Relaxed point defects in Sb2NAc3 (Pnma)

Each is one defect in a periodic cell, named by the atoms that it adds and removes. Nearby atoms may have rearranged, and its site needn't be the most stable one. Unless it was free, the lattice is the bulk crystal's, which may come from another functional.

Ac in place of one N atom (Ac37N11Sb24, charge +5, atomic moments summing to 0.3 μB), relaxed in r2SCAN+rVV10:
72
Lattice="-12.996 0 0 0 0 -13.6185 0 -13.7381 0" pbc="T T T"
Sb -4.214 -12.596 -13.445
Sb -4.264 -8.043 -13.399
Sb -4.265 -3.403 -13.4
Ac -11.379 -12.593 -12.967
Ac -11.254 -7.943 -12.798
Ac -11.257 -3.503 -12.791
Ac -7.159 -12.593 -12.026
Ac -7.437 -7.933 -11.821
Ac -7.437 -3.511 -11.823
Sb -0.057 -10.298 -11.237
Sb -0.188 -5.726 -11.218
Sb -0.054 -1.148 -11.229
N -9.729 -7.924 -10.91
N -9.727 -3.522 -10.91
Ac -3.444 -10.265 -10.827
Ac -3.582 -5.723 -10.787
Ac -3.438 -1.184 -10.825
N -3.02 -12.591 -9.669
Ac -10.094 -9.898 -9.667
Ac -10.072 -5.725 -9.66
Ac -10.095 -1.55 -9.664
N -3.234 -8.029 -9.589
N -3.228 -3.419 -9.588
Sb -6.592 -10.219 -9.465
Sb -6.58 -1.23 -9.47
Sb -6.683 -5.722 -9.246
Ac -0.772 -12.593 -8.815
Ac -0.981 -7.975 -8.727
Ac -0.976 -3.476 -8.728
Ac -7.797 -12.6 -7.911
Ac -4.316 -12.592 -7.769
Ac -4.698 -8.015 -7.733
Ac -4.696 -3.433 -7.73
Sb -10.769 -12.591 -6.983
Sb -10.814 -7.979 -7.046
Sb -10.814 -3.467 -7.046
Sb -2.206 -10.297 -6.591
Sb -2.338 -5.725 -6.588
Sb -2.21 -1.147 -6.591
Ac -8.363 -5.717 -5.916
Ac -8.422 -10.019 -5.746
Ac -8.425 -1.431 -5.738
Ac -12.122 -5.723 -4.863
Ac -12.142 -10.266 -4.81
Ac -12.144 -1.183 -4.814
Sb -6.424 -12.595 -4.686
Sb -6.375 -7.936 -4.351
Sb -6.372 -3.511 -4.356
Ac -2.987 -12.591 -3.989
N -9.849 -10.242 -3.964
Ac -2.977 -7.971 -3.993
N -9.843 -5.731 -4.035
Ac -2.98 -3.477 -3.993
N -9.851 -1.208 -3.961
Ac -9.475 -12.591 -2.892
N -3.351 -10.321 -2.803
Ac -9.508 -7.93 -2.765
N -3.295 -5.723 -2.784
Ac -9.513 -3.522 -2.778
N -3.348 -1.125 -2.805
Sb -12.872 -12.594 -2.398
Sb -12.89 -7.999 -2.405
Sb -12.89 -3.45 -2.404
Ac -5.591 -10.289 -2.011
Ac -5.59 -1.164 -2.013
Ac -5.548 -5.722 -1.902
Ac -1.884 -10.274 -0.946
Ac -1.858 -5.722 -0.89
Ac -1.884 -1.173 -0.947
Sb -8.787 -5.723 -0.284
Sb -8.892 -10.365 -0.134
Sb -8.886 -1.079 -0.14

Ac in place of one Sb atom (Ac37N12Sb23, charge +2), relaxed in r2SCAN+rVV10:
72
Lattice="-12.996 0 0 0 0 -13.6185 0 -13.7381 0" pbc="T T T"
Sb -4.267 -12.592 -13.314
Sb -4.213 -8.024 -13.343
Sb -4.218 -3.429 -13.342
Ac -11.25 -7.918 -12.849
Ac -11.246 -3.529 -12.85
Ac -11.192 -12.594 -12.511
Ac -7.403 -7.942 -11.785
Ac -7.399 -3.505 -11.783
Ac -7.414 -12.597 -11.732
Sb -0.192 -10.241 -11.205
Sb -0.178 -5.721 -11.184
Sb -0.191 -1.206 -11.202
N -9.713 -7.805 -10.981
N -9.715 -3.639 -10.985
Ac -3.573 -5.718 -10.757
Ac -3.581 -10.288 -10.734
Ac -3.582 -1.144 -10.74
N -9.671 -12.604 -10.5
Ac -10.122 -9.799 -9.811
Ac -10.119 -1.643 -9.81
N -3.195 -12.596 -9.552
Ac -10.1 -5.722 -9.628
N -3.267 -8.018 -9.546
N -3.267 -3.429 -9.538
Sb -6.756 -10.336 -9.168
Sb -6.689 -5.725 -9.235
Sb -6.753 -1.113 -9.173
Ac -0.967 -12.587 -8.737
Ac -1.006 -8.004 -8.685
Ac -1.006 -3.438 -8.685
Ac -9.173 -12.579 -8.211
Ac -4.656 -12.588 -7.666
Ac -4.725 -8.008 -7.692
Ac -4.731 -3.439 -7.691
Sb -10.753 -8.048 -7.042
Sb -10.741 -3.405 -7.032
Sb -2.276 -10.307 -6.543
Sb -2.325 -5.719 -6.547
Sb -2.275 -1.141 -6.542
Ac -8.34 -5.729 -5.923
Ac -8.145 -10.159 -5.787
Ac -8.143 -1.289 -5.787
Ac -12.012 -10.357 -4.883
Ac -12.101 -5.728 -4.882
Ac -12.007 -1.096 -4.888
Sb -6.332 -12.592 -4.358
Sb -6.335 -7.925 -4.333
Sb -6.341 -3.524 -4.328
N -9.765 -10.339 -4.059
N -9.827 -5.73 -4.062
N -9.762 -1.097 -4.057
Ac -2.924 -12.592 -3.938
Ac -2.944 -8.024 -3.95
Ac -2.945 -3.422 -3.946
Ac -9.465 -7.981 -2.856
Ac -9.462 -3.48 -2.858
Ac -9.431 -12.599 -2.793
N -3.265 -5.73 -2.759
N -3.308 -10.315 -2.728
N -3.307 -1.134 -2.729
Sb -12.848 -8.038 -2.443
Sb -12.843 -3.41 -2.444
Sb -12.809 -12.597 -2.338
Ac -5.555 -10.303 -1.91
Ac -5.514 -5.726 -1.873
Ac -5.556 -1.158 -1.908
Ac -1.817 -10.31 -0.881
Ac -1.818 -5.72 -0.903
Ac -1.819 -1.138 -0.879
Sb -8.738 -5.721 -0.358
Sb -8.864 -10.3 -0.129
Sb -8.852 -1.147 -0.141

Ac in place of one Sb atom (Ac37N12Sb23, charge +4, atomic moments summing to 0.7 μB), loosely relaxed in r2SCAN+rVV10:
72
Lattice="-12.996 0 0 0 0 -13.6185 0 -13.7381 0" pbc="T T T"
Sb -4.241 -12.596 -13.316
Sb -4.191 -8.031 -13.326
Sb -4.195 -3.417 -13.324
Ac -11.226 -3.441 -12.754
Ac -11.184 -12.597 -12.67
Ac -11.227 -8.014 -12.748
Ac -7.405 -8.021 -11.711
Ac -7.405 -3.433 -11.712
Ac -7.495 -12.597 -11.624
Sb -0.161 -10.295 -11.189
Sb -0.132 -5.725 -11.174
Sb -0.164 -1.16 -11.187
N -9.701 -7.982 -10.887
N -9.705 -3.47 -10.888
Ac -3.537 -5.725 -10.752
N -9.759 -12.596 -10.718
Ac -3.558 -10.289 -10.745
Ac -3.562 -1.159 -10.742
Ac -10.047 -10.128 -9.758
Ac -10.044 -1.336 -9.758
Ac -10.035 -5.732 -9.67
N -3.224 -12.594 -9.547
N -3.205 -8.002 -9.537
N -3.203 -3.451 -9.536
Sb -6.682 -10.294 -9.176
Sb -6.657 -5.731 -9.21
Sb -6.684 -1.165 -9.173
Ac -1.021 -12.594 -8.759
Ac -0.937 -8.026 -8.724
Ac -0.939 -3.43 -8.722
Ac -4.708 -12.597 -7.677
Ac -4.64 -7.985 -7.688
Ac -4.642 -3.469 -7.689
Sb -10.669 -8.071 -7.002
Sb -10.662 -3.369 -6.994
Ac -10.358 -12.59 -6.777
Sb -2.311 -10.308 -6.555
Sb -2.305 -1.144 -6.552
Sb -2.223 -5.726 -6.511
Ac -8.03 -10.068 -5.959
Ac -8.032 -1.37 -5.954
Ac -8.287 -5.726 -5.947
N -10.019 -11.067 -4.962
N -10.019 -0.373 -4.957
Ac -12.304 -10.159 -4.855
Ac -12.079 -5.726 -4.924
Ac -12.302 -1.284 -4.847
Sb -6.374 -12.586 -4.414
Sb -6.365 -7.913 -4.236
Sb -6.358 -3.533 -4.245
N -9.766 -5.727 -4.012
Ac -2.975 -12.588 -3.941
Ac -2.968 -7.993 -3.902
Ac -2.961 -3.448 -3.902
Ac -9.501 -12.589 -3.038
N -3.279 -10.294 -2.729
Ac -9.411 -7.764 -2.729
N -3.256 -5.724 -2.693
Ac -9.409 -3.693 -2.728
N -3.277 -1.156 -2.732
Sb -12.846 -12.588 -2.452
Sb -12.791 -7.984 -2.394
Sb -12.785 -3.466 -2.39
Ac -5.535 -10.326 -1.856
Ac -5.535 -1.122 -1.86
Ac -5.477 -5.723 -1.766
Ac -1.807 -10.326 -0.87
Ac -1.806 -1.118 -0.874
Ac -1.771 -5.722 -0.846
Sb -8.819 -10.3 -0.294
Sb -8.811 -1.162 -0.298
Sb -8.767 -5.73 -0.215

Ac in place of one Sb atom (Ac37N12Sb23, charge +6), relaxed in r2SCAN+rVV10:
72
Lattice="-12.996 0 0 0 0 -13.6185 0 -13.7381 0" pbc="T T T"
Sb -4.256 -12.596 -13.335
Sb -4.193 -8.034 -13.335
Sb -4.21 -3.406 -13.331
Ac -11.237 -7.991 -12.765
Ac -11.236 -3.454 -12.764
Ac -11.204 -12.604 -12.687
Ac -7.402 -8.013 -11.716
Ac -7.407 -3.446 -11.714
Ac -7.503 -12.604 -11.637
Sb -0.18 -10.28 -11.212
Sb -0.144 -5.723 -11.18
Sb -0.184 -1.175 -11.209
N -9.701 -7.979 -10.906
N -9.707 -3.471 -10.899
Ac -3.595 -10.27 -10.766
Ac -3.554 -5.728 -10.751
Ac -3.592 -1.185 -10.761
N -9.771 -12.6 -10.74
Ac -10.061 -10.12 -9.817
Ac -10.067 -1.344 -9.8
Ac -10.043 -5.736 -9.692
N -3.243 -12.59 -9.571
N -3.223 -8.016 -9.544
N -3.223 -3.435 -9.544
Sb -6.658 -5.733 -9.187
Sb -6.728 -10.317 -9.129
Sb -6.729 -1.153 -9.124
Ac -1.066 -12.593 -8.858
Ac -0.941 -8.013 -8.741
Ac -0.947 -3.44 -8.739
Ac -4.713 -12.601 -7.672
Ac -4.629 -7.995 -7.68
Ac -4.629 -3.469 -7.676
Sb -10.701 -8.111 -7.024
Sb -10.69 -3.35 -7.006
Ac -10.171 -12.571 -6.659
Sb -2.202 -10.339 -6.555
Sb -2.201 -1.11 -6.555
Sb -2.236 -5.727 -6.518
Ac -8.299 -5.726 -5.96
Ac -8.009 -9.956 -5.931
Ac -8.019 -1.471 -5.932
N -9.996 -11.045 -4.931
Ac -12.081 -5.73 -4.931
N -10.012 -0.371 -4.949
Ac -12.302 -10.124 -4.757
Ac -12.298 -1.318 -4.768
Sb -6.42 -12.586 -4.506
Sb -6.34 -7.879 -4.23
Sb -6.345 -3.562 -4.242
N -9.767 -5.736 -4.019
Ac -2.971 -12.59 -3.946
Ac -2.957 -7.978 -3.891
Ac -2.956 -3.456 -3.902
Ac -9.47 -12.591 -2.971
N -3.278 -10.297 -2.736
Ac -9.392 -7.757 -2.71
N -3.252 -5.716 -2.688
Ac -9.396 -3.712 -2.714
N -3.278 -1.152 -2.738
Sb -12.829 -12.591 -2.462
Sb -12.788 -7.95 -2.379
Sb -12.785 -3.492 -2.384
Ac -5.528 -10.316 -1.86
Ac -5.536 -1.125 -1.867
Ac -5.473 -5.72 -1.748
Ac -1.814 -10.332 -0.866
Ac -1.815 -1.119 -0.869
Ac -1.789 -5.718 -0.819
Sb -8.821 -10.302 -0.289
Sb -8.816 -1.166 -0.305
Sb -8.756 -5.729 -0.207

Ac in place of one Sb atom (Ac37N12Sb23, charge -2), relaxed in r2SCAN+rVV10:
72
Lattice="-12.996 0 0 0 0 -13.6185 0 -13.7381 0" pbc="T T T"
Sb -4.281 -12.597 -13.28
Sb -4.206 -8.003 -13.348
Sb -4.21 -3.444 -13.335
Ac -11.225 -7.925 -12.818
Ac -11.231 -3.525 -12.822
Ac -11.228 -12.595 -12.476
Ac -7.381 -7.932 -11.819
Ac -7.39 -3.521 -11.812
Ac -7.513 -12.606 -11.503
Sb -0.185 -10.236 -11.192
Sb -0.147 -5.726 -11.152
Sb -0.184 -1.217 -11.196
N -9.672 -7.783 -11.001
N -9.681 -3.649 -10.997
Ac -3.519 -5.725 -10.751
Ac -3.567 -10.307 -10.74
Ac -3.565 -1.145 -10.739
N -9.783 -12.608 -10.459
Ac -10.029 -9.847 -9.821
Ac -10.046 -1.597 -9.801
Ac -10.073 -5.726 -9.609
N -3.276 -12.597 -9.533
N -3.217 -8.005 -9.534
N -3.209 -3.455 -9.532
Sb -6.652 -5.732 -9.261
Sb -6.687 -10.247 -9.225
Sb -6.685 -1.212 -9.225
Ac -1.014 -12.592 -8.703
Ac -0.956 -8.057 -8.679
Ac -0.955 -3.402 -8.674
Ac -10.376 -12.575 -7.989
Ac -4.763 -12.603 -7.68
Ac -4.69 -7.992 -7.693
Ac -4.694 -3.472 -7.698
Sb -10.702 -8.046 -7.07
Sb -10.704 -3.405 -7.054
Sb -2.347 -10.306 -6.543
Sb -2.262 -5.73 -6.528
Sb -2.355 -1.148 -6.546
Ac -8.18 -10.253 -5.868
Ac -8.297 -5.723 -5.92
Ac -8.192 -1.186 -5.871
Ac -12.064 -10.317 -4.862
Ac -12.065 -5.734 -4.906
Ac -12.074 -1.135 -4.871
Sb -6.297 -12.597 -4.295
Sb -6.322 -7.994 -4.329
Sb -6.317 -3.458 -4.348
N -9.787 -10.375 -4.105
N -9.794 -5.728 -4.078
N -9.801 -1.062 -4.107
Ac -2.901 -12.586 -3.948
Ac -2.949 -8.032 -3.93
Ac -2.946 -3.401 -3.942
Ac -9.449 -8.012 -2.907
Ac -9.447 -3.435 -2.914
Ac -9.443 -12.602 -2.831
N -3.262 -5.723 -2.756
N -3.288 -10.314 -2.72
N -3.282 -1.138 -2.724
Sb -12.852 -8.029 -2.438
Sb -12.845 -3.414 -2.446
Sb -12.82 -12.584 -2.32
Ac -5.54 -10.333 -1.895
Ac -5.526 -5.718 -1.921
Ac -5.535 -1.127 -1.892
Ac -1.8 -10.318 -0.864
Ac -1.811 -5.716 -0.906
Ac -1.79 -1.126 -0.872
Sb -8.739 -5.723 -0.415
Sb -8.852 -10.324 -0.123
Sb -8.836 -1.128 -0.147

Ac in place of one Sb atom (Ac37N12Sb23, charge +3, atomic moments summing to 0.3 μB), relaxed in r2SCAN+rVV10:
72
Lattice="-12.996 0 0 0 0 -13.6185 0 -13.7381 0" pbc="T T T"
Sb -4.238 -12.594 -13.311
Sb -4.193 -8.031 -13.32
Sb -4.197 -3.421 -13.32
Ac -11.193 -12.596 -12.666
Ac -11.234 -8.006 -12.746
Ac -11.236 -3.435 -12.745
Ac -7.414 -8.016 -11.721
Ac -7.417 -3.427 -11.714
Ac -7.492 -12.594 -11.62
Sb -0.164 -10.292 -11.19
Sb -0.133 -5.722 -11.172
Sb -0.175 -1.158 -11.197
N -9.709 -7.975 -10.891
N -9.714 -3.469 -10.887
Ac -3.526 -5.718 -10.754
N -9.757 -12.592 -10.713
Ac -3.554 -10.307 -10.737
Ac -3.555 -1.138 -10.74
Ac -10.056 -10.125 -9.761
Ac -10.047 -5.725 -9.662
Ac -10.062 -1.325 -9.744
N -3.234 -12.597 -9.543
N -3.197 -7.996 -9.541
N -3.192 -3.452 -9.536
Sb -6.686 -10.28 -9.193
Sb -6.662 -5.727 -9.232
Sb -6.686 -1.171 -9.185
Ac -1 -12.595 -8.722
Ac -0.94 -8.028 -8.716
Ac -0.934 -3.411 -8.711
Ac -4.716 -12.594 -7.682
Ac -4.647 -7.979 -7.703
Ac -4.647 -3.471 -7.701
Sb -10.648 -8.058 -7.004
Sb -10.646 -3.378 -6.993
Ac -10.292 -12.622 -6.79
Sb -2.353 -10.296 -6.558
Sb -2.354 -1.154 -6.552
Sb -2.223 -5.723 -6.511
Ac -8.019 -10.081 -5.944
Ac -8.287 -5.724 -5.941
Ac -8.012 -1.373 -5.942
N -9.99 -11.063 -4.939
Ac -12.282 -10.211 -4.901
Ac -12.081 -5.725 -4.934
Ac -12.29 -1.247 -4.882
N -9.99 -0.404 -4.918
Sb -6.36 -12.59 -4.372
Sb -6.362 -7.913 -4.222
Sb -6.352 -3.548 -4.232
N -9.772 -5.729 -4.012
Ac -2.962 -12.588 -3.94
Ac -2.963 -8.004 -3.909
Ac -2.96 -3.441 -3.909
Ac -9.499 -12.594 -3.025
Ac -9.425 -3.673 -2.762
N -3.285 -10.296 -2.727
Ac -9.425 -7.776 -2.749
N -3.26 -5.728 -2.7
N -3.28 -1.156 -2.73
Sb -12.846 -12.589 -2.421
Sb -12.797 -7.998 -2.409
Sb -12.797 -3.459 -2.403
Ac -5.538 -1.125 -1.856
Ac -5.541 -10.33 -1.85
Ac -5.476 -5.724 -1.765
Ac -1.801 -10.322 -0.876
Ac -1.771 -5.724 -0.861
Ac -1.8 -1.121 -0.876
Sb -8.824 -10.293 -0.286
Sb -8.814 -1.164 -0.288
Sb -8.781 -5.721 -0.239

Ac in place of one Sb atom (Ac37N12Sb23, charge +5, atomic moments summing to 0.3 μB), relaxed in r2SCAN+rVV10:
72
Lattice="-12.996 0 0 0 0 -13.6185 0 -13.7381 0" pbc="T T T"
Sb -4.253 -12.595 -13.323
Sb -4.192 -8.036 -13.327
Sb -4.2 -3.408 -13.322
Ac -11.242 -7.995 -12.769
Ac -11.239 -3.453 -12.769
Ac -11.204 -12.6 -12.687
Ac -7.411 -8.012 -11.714
Ac -7.41 -3.439 -11.713
Ac -7.503 -12.599 -11.629
Sb -0.183 -10.287 -11.201
Sb -0.145 -5.724 -11.181
Sb -0.183 -1.167 -11.198
N -9.713 -7.977 -10.908
N -9.716 -3.471 -10.904
Ac -3.553 -5.724 -10.756
N -9.77 -12.594 -10.739
Ac -3.589 -10.291 -10.749
Ac -3.587 -1.157 -10.746
Ac -10.07 -10.119 -9.805
Ac -10.069 -1.34 -9.8
Ac -10.048 -5.732 -9.689
N -3.243 -12.591 -9.557
N -3.224 -8.008 -9.543
N -3.224 -3.442 -9.542
Sb -6.669 -5.731 -9.201
Sb -6.733 -10.309 -9.135
Sb -6.731 -1.148 -9.135
Ac -1.039 -12.594 -8.789
Ac -0.954 -8.013 -8.736
Ac -0.956 -3.437 -8.733
Ac -4.709 -12.596 -7.669
Ac -4.642 -7.987 -7.687
Ac -4.642 -3.467 -7.686
Sb -10.685 -8.101 -7.016
Sb -10.679 -3.351 -7.007
Ac -10.06 -12.592 -6.698
Sb -2.283 -10.31 -6.554
Sb -2.281 -1.135 -6.555
Sb -2.239 -5.725 -6.518
Ac -8.303 -5.729 -5.956
Ac -7.989 -9.981 -5.921
Ac -7.99 -1.463 -5.919
N -9.964 -11.056 -4.935
Ac -12.091 -5.728 -4.927
N -9.967 -0.389 -4.933
Ac -12.289 -10.19 -4.841
Ac -12.29 -1.256 -4.841
Sb -6.39 -12.592 -4.447
Sb -6.352 -7.877 -4.216
Sb -6.345 -3.572 -4.224
N -9.775 -5.728 -4.02
Ac -2.978 -12.589 -3.943
Ac -2.961 -7.992 -3.901
Ac -2.956 -3.449 -3.904
Ac -9.469 -12.594 -2.98
N -3.282 -10.298 -2.732
Ac -9.412 -7.76 -2.724
N -3.25 -5.722 -2.69
Ac -9.411 -3.697 -2.726
N -3.28 -1.153 -2.733
Sb -12.834 -12.591 -2.449
Sb -12.791 -7.989 -2.408
Sb -12.785 -3.458 -2.41
Ac -5.532 -10.323 -1.855
Ac -5.535 -1.125 -1.859
Ac -5.465 -5.723 -1.742
Ac -1.812 -10.329 -0.87
Ac -1.811 -1.118 -0.872
Ac -1.768 -5.72 -0.845
Sb -8.827 -10.296 -0.285
Sb -8.819 -1.165 -0.294
Sb -8.766 -5.727 -0.217

Ac in place of one Sb atom (Ac37N12Sb23, charge -1, atomic moments summing to 0.3 μB), relaxed in r2SCAN+rVV10:
72
Lattice="-12.996 0 0 0 0 -13.6185 0 -13.7381 0" pbc="T T T"
Sb -4.195 -8.006 -13.351
Sb -4.275 -12.599 -13.29
Sb -4.201 -3.448 -13.346
Ac -11.217 -7.919 -12.817
Ac -11.22 -3.522 -12.814
Ac -11.214 -12.595 -12.477
Ac -7.375 -7.931 -11.814
Ac -7.385 -3.516 -11.801
Ac -7.509 -12.603 -11.506
Sb -0.182 -10.233 -11.209
Sb -0.145 -5.724 -11.155
Sb -0.183 -1.217 -11.208
N -9.666 -7.778 -10.995
N -9.677 -3.645 -10.984
Ac -3.568 -10.297 -10.74
Ac -3.513 -5.724 -10.743
Ac -3.567 -1.153 -10.74
N -9.786 -12.605 -10.451
Ac -10.03 -9.835 -9.818
Ac -10.047 -1.6 -9.779
Ac -10.068 -5.723 -9.603
N -3.273 -12.598 -9.539
N -3.216 -8.009 -9.537
N -3.21 -3.449 -9.533
Sb -6.647 -5.729 -9.255
Sb -6.69 -10.246 -9.224
Sb -6.685 -1.212 -9.227
Ac -1.023 -12.587 -8.725
Ac -0.954 -8.06 -8.68
Ac -0.954 -3.399 -8.675
Ac -10.354 -12.555 -7.997
Ac -4.764 -12.603 -7.684
Ac -4.689 -7.996 -7.695
Ac -4.694 -3.464 -7.695
Sb -10.717 -8.046 -7.057
Sb -10.712 -3.423 -7.036
Sb -2.342 -10.315 -6.547
Sb -2.261 -5.728 -6.538
Sb -2.346 -1.14 -6.546
Ac -8.191 -10.253 -5.864
Ac -8.297 -5.727 -5.917
Ac -8.208 -1.176 -5.871
Ac -12.085 -10.333 -4.861
Ac -12.064 -5.739 -4.917
Ac -12.082 -1.131 -4.874
Sb -6.31 -12.596 -4.292
Sb -6.319 -7.994 -4.334
Sb -6.322 -3.457 -4.346
N -9.811 -10.382 -4.105
N -9.795 -5.732 -4.072
N -9.817 -1.065 -4.104
Ac -2.947 -8.026 -3.95
Ac -2.946 -3.408 -3.952
Ac -2.934 -12.588 -3.947
Ac -9.438 -8.009 -2.898
Ac -9.441 -3.444 -2.901
Ac -9.436 -12.602 -2.822
N -3.256 -5.727 -2.763
N -3.284 -10.307 -2.726
N -3.284 -1.144 -2.729
Sb -12.84 -8.025 -2.435
Sb -12.835 -3.425 -2.441
Sb -12.825 -12.596 -2.32
Ac -5.539 -10.326 -1.9
Ac -5.523 -5.722 -1.926
Ac -5.54 -1.129 -1.898
Ac -1.81 -10.319 -0.864
Ac -1.817 -5.719 -0.906
Ac -1.808 -1.131 -0.87
Sb -8.726 -5.721 -0.407
Sb -8.848 -10.319 -0.125
Sb -8.832 -1.13 -0.141
